Relaxed structures: Ca0.5Pb0.5GeO3/NaSbO3 on LSAT(001)

Each layer is strained to the substrate's lattice, and an alloy is one ordered cell. In a superlattice, the layers' middles were held while the interfaces relaxed.

Bulk Ca0.5Pb0.5GeO3, strained in its (001) plane, started from a⁻a⁻c⁺ tilts (Ca0.5Pb0.5GeO3), relaxed in r2SCAN:
{"group": "P2_1/m", "cell": {"a": 5.463, "b": 7.429, "c": 5.463, "beta": 90.0}, "sites": [["Ca", "2e", 0.498, 0.75, 0.9894], ["Ge", "2a", 0, 0, 0], ["Ge", "2d", 0.5, 0, 0.5], ["O", "2e", 0.0567, 0.75, 0.9924], ["O", "2e", 0.4615, 0.75, 0.518], ["O", "4f", 0.2518, 0.021, 0.2472], ["O", "4f", 0.264, 0.0306, 0.7635], ["Pb", "2e", 0.009, 0.25, 0.5034]]}

Bulk Ca0.5Pb0.5GeO3, strained in its (001) plane, started from a⁻a⁻c⁻ tilts (Ca0.5Pb0.5GeO3), relaxed in r2SCAN:
{"group": "Pmma", "cell": {"a": 7.428, "b": 5.463, "c": 5.463}, "sites": [["Ca", "2f", 0.25, 0.5, 0.5018], ["Ge", "2b", 0, 0.5, 0], ["Ge", "2c", 0, 0, 0.5], ["O", "2e", 0.25, 0, 0.5395], ["O", "2f", 0.25, 0.5, 0.9423], ["O", "8l", 0.0266, 0.2582, 0.258], ["Pb", "2e", 0.25, 0, 0.0094]]}

A superlattice of the two layers (5 Ca, 11 Ge, 13 Na, 72 O, 6 Pb and 13 Sb atoms), relaxed in r2SCAN:
120
Lattice="5.463 0 0 0 5.463 0 0 0 45.3283" pbc="T T T"
O 4.189 4.047 0.232
O 3.927 1.194 0.281
O 0.332 5.454 1.832
Pb 5.411 2.693 1.867
O 2.49 2.815 1.882
Ca 2.722 5.365 1.921
O 4.011 1.286 3.503
O 4.085 4.106 3.553
Ge 0.006 0 3.699
Ge 2.729 2.719 3.74
O 1.387 1.338 3.899
O 1.446 4.165 3.942
O 5.153 0.027 5.568
Ca 2.745 0.052 5.585
O 2.948 2.643 5.58
Pb 0.047 2.756 5.579
O 1.442 4.171 7.201
O 1.376 1.351 7.272
Ge 0 0 7.429
Ge 2.732 2.732 7.429
O 4.087 4.112 7.585
O 4.021 1.292 7.656
Pb 5.414 2.713 9.286
O 2.521 2.83 9.286
O 0.31 5.422 9.286
Ca 2.721 5.405 9.286
O 4.021 1.292 10.916
O 4.087 4.112 10.987
Ge 0 0 11.143
Ge 2.732 2.732 11.143
O 1.376 1.351 11.299
O 1.442 4.171 11.371
O 5.153 0.041 13
Ca 2.742 0.058 13
O 2.942 2.633 13
Pb 0.049 2.75 13
O 1.434 4.166 14.62
O 1.378 1.345 14.687
Ge 5.459 0.002 14.847
Ge 2.732 2.732 14.847
O 4.073 4.124 14.995
O 4.016 1.293 15.067
Pb 5.422 2.716 16.679
O 2.524 2.828 16.695
O 0.302 5.428 16.695
Ca 2.716 5.406 16.697
O 4.029 1.314 18.308
O 4.101 4.096 18.379
Ge 5.453 0.004 18.547
Ge 2.725 2.733 18.547
O 1.325 1.39 18.683
O 1.418 4.156 18.742
Na 2.739 0.068 20.209
Pb 0.03 2.764 20.263
O 5.107 0.044 20.432
O 2.96 2.608 20.424
O 1.635 4.359 22.035
O 1.134 1.608 22.2
Sb 2.738 2.735 22.379
Sb 0.015 5.459 22.373
O 3.886 1.157 22.698
O 4.347 3.867 22.666
O 0.468 0.075 24.288
Na 5.444 2.535 24.295
O 2.282 2.894 24.288
Na 2.768 5.289 24.275
O 3.864 1.14 25.838
O 4.345 3.865 25.856
Sb 2.74 2.738 26.196
Sb 0.002 5.461 26.196
O 1.129 1.6 26.515
O 1.609 4.329 26.55
Na 2.693 0.204 28.108
O 3.221 2.6 28.1
Na 0.044 2.93 28.099
O 4.976 5.345 28.099
O 1.126 1.596 29.661
O 1.606 4.328 29.661
Sb 0 0 30.006
Sb 2.732 2.732 30.006
O 3.857 1.135 30.35
O 4.337 3.867 30.35
O 0.48 0.123 31.921
Na 5.423 2.534 31.921
O 2.251 2.854 31.921
Na 2.771 5.265 31.921
O 3.857 1.135 33.492
O 4.337 3.867 33.492
Sb 0 0 33.836
Sb 2.732 2.732 33.836
O 1.126 1.596 34.181
O 1.606 4.328 34.181
Na 2.692 0.198 35.752
O 3.212 2.609 35.752
Na 0.04 2.929 35.752
O 4.983 5.34 35.752
O 1.126 1.596 37.315
O 1.601 4.329 37.311
Sb 0 0.002 37.671
Sb 2.728 2.735 37.658
O 3.855 1.14 38.007
O 4.333 3.87 38.008
O 0.48 0.125 39.585
Na 5.413 2.536 39.585
O 2.236 2.868 39.562
Na 2.771 5.272 39.578
O 3.857 1.148 41.13
O 4.329 3.881 41.151
Sb 5.459 0.012 41.513
Sb 2.722 2.737 41.46
O 1.12 1.617 41.828
O 1.605 4.334 41.842
O 3.203 2.609 43.362
Na 0.031 2.939 43.42
O 5.014 5.378 43.429
Na 2.69 0.153 43.456
O 1.144 1.519 45.036
O 1.493 4.299 45.067
Ge 5.432 0.02 45.229
Sb 2.706 2.742 45.227
